Relaxed structures: Fm-3m Al(111) on R-3 MgTiO3(01-12)

4 cells of Al(111) on 1 of MgTiO3(01-12), with [1-21] along [2-1-10]; the film is strained by +3.5% and −3.2% in the plane and +0.2% along its normal. The learned potential PET-MAD placed the film on the substrate, for up to three pairs of terminations. DFT then relaxed up to 6 Å on each side of the interface, with the rest of the substrate held and the rest of the film rigid, and the same atoms of each slab alone.

The interface (24 Al, 10 Mg, 30 O and 10 Ti atoms), relaxed in r2SCAN+rVV10:
74
Lattice="5.0446 0 0 0 5.4458 0 0 0 44.8" pbc="T T F"
O 4.338 3.89 7.061
O 3.439 1.094 7.186
Mg 2.654 2.95 7.491
Ti 4.856 0.079 7.586
O 1.063 1.642 8.056
O 1.584 4.521 8.208
Ti 2.415 0.558 8.939
Mg 0.066 3.153 8.951
O 4.203 5.251 9.308
O 3.238 2.476 9.431
O 1.809 0.663 10.694
O 0.849 3.347 10.831
Ti 2.535 2.595 11.127
Mg 5.041 5.286 11.147
O 3.511 3.998 11.867
O 4.061 1.432 11.953
Mg 2.522 0.131 12.678
Ti 0 2.844 12.683
O 1.681 2.078 12.972
O 0.697 4.775 13.087
O 4.348 2.989 14.412
O 3.364 0.241 14.527
Mg 2.522 2.188 14.822
Ti 0 4.92 14.816
O 0.984 0.886 15.547
O 1.538 3.769 15.644
Mg 0 2.467 16.369
Ti 2.522 5.181 16.375
O 4.203 4.414 16.664
O 3.219 1.666 16.779
O 1.826 5.325 18.104
O 0.842 2.578 18.219
Ti 2.522 1.811 18.508
Mg 0 4.525 18.514
O 3.501 3.215 19.23
O 4.059 0.659 19.334
Ti 0.005 2.06 20.055
Mg 2.517 4.796 20.068
O 1.678 1.304 20.361
O 0.683 3.999 20.483
O 4.335 2.204 21.77
O 3.357 4.876 21.914
Mg 2.536 1.413 22.232
Ti 5.034 4.115 22.204
O 0.989 0.085 22.935
O 1.496 2.969 23.053
Mg 0.015 1.684 23.651
Ti 2.489 4.453 23.773
O 4.111 3.501 24.091
O 3.37 0.766 24.157
Al 3.592 0.738 25.972
Al 3.891 3.448 25.98
Al 1.229 4.84 26.328
Al 1.264 2.145 26.383
Al 4.504 2.114 28.529
Al 4.495 4.85 28.489
Al 2.019 0.745 28.577
Al 2.028 3.486 28.594
Al 0.359 0.755 30.832
Al 2.881 2.116 30.832
Al 0.359 3.478 30.832
Al 2.881 4.839 30.832
Al 3.722 0.755 33.133
Al 1.2 2.116 33.133
Al 3.722 3.478 33.133
Al 1.2 4.839 33.133
Al 2.082 0.75 35.425
Al 4.604 2.111 35.425
Al 2.082 3.473 35.425
Al 4.604 4.834 35.425
Al 0.424 0.742 37.744
Al 2.946 2.104 37.744
Al 0.424 3.465 37.744
Al 2.946 4.827 37.744

The slab of R-3 MgTiO3(01-12) alone (10 Mg, 30 O and 10 Ti atoms), relaxed in r2SCAN+rVV10:
50
Lattice="5.0446 0 0 0 5.4458 0 0 0 30.24" pbc="T T F"
O 4.338 3.89 6.586
O 3.439 1.094 6.711
Mg 2.654 2.95 7.016
Ti 4.856 0.079 7.111
O 1.063 1.642 7.581
O 1.584 4.521 7.733
Ti 2.415 0.558 8.464
Mg 0.066 3.153 8.476
O 4.203 5.251 8.833
O 3.238 2.476 8.956
O 1.809 0.663 10.219
O 0.849 3.347 10.356
Ti 2.535 2.595 10.652
Mg 5.041 5.286 10.672
O 3.511 3.998 11.392
O 4.061 1.432 11.478
Mg 2.522 0.131 12.202
Ti 0 2.844 12.208
O 1.681 2.078 12.497
O 0.697 4.775 12.612
O 4.348 2.989 13.937
O 3.364 0.241 14.052
Mg 2.522 2.188 14.347
Ti 0 4.92 14.341
O 0.984 0.886 15.072
O 1.538 3.769 15.169
Mg 0 2.467 15.894
Ti 2.522 5.181 15.9
O 4.203 4.414 16.189
O 3.219 1.666 16.304
O 1.826 5.325 17.629
O 0.842 2.578 17.744
Ti 2.522 1.811 18.032
Mg 0 4.525 18.038
O 3.51 3.214 18.758
O 4.059 0.653 18.852
Ti 5.033 2.056 19.594
Mg 2.527 4.807 19.572
O 1.675 1.306 19.891
O 0.714 3.988 20.029
O 4.323 2.178 21.291
O 3.37 4.851 21.408
Mg 2.458 1.506 21.771
Ti 0.113 4.097 21.786
O 0.942 0.139 22.503
O 1.467 3.015 22.667
Ti 2.719 4.573 23.132
Mg 4.912 1.704 23.236
O 4.137 3.56 23.538
O 3.218 0.771 23.658

The strained slab of Fm-3m Al(111) alone (24 Al atoms), relaxed in r2SCAN+rVV10:
24
Lattice="5.0446 0 0 0 5.4458 0 0 0 25.6" pbc="T T F"
Al 3.694 0.744 7.066
Al 1.171 2.106 7.066
Al 3.694 3.467 7.067
Al 1.172 4.829 7.067
Al 2.03 0.746 9.393
Al 4.552 2.107 9.393
Al 2.03 3.469 9.393
Al 4.552 4.83 9.393
Al 0.385 0.749 11.649
Al 2.908 2.11 11.649
Al 0.385 3.472 11.649
Al 2.908 4.833 11.649
Al 3.748 0.749 13.951
Al 1.226 2.11 13.951
Al 3.748 3.472 13.951
Al 1.226 4.833 13.951
Al 2.108 0.744 16.243
Al 4.631 2.105 16.243
Al 2.108 3.466 16.243
Al 4.631 4.828 16.243
Al 0.45 0.736 18.562
Al 2.973 2.097 18.562
Al 0.45 3.459 18.562
Al 2.973 4.82 18.562
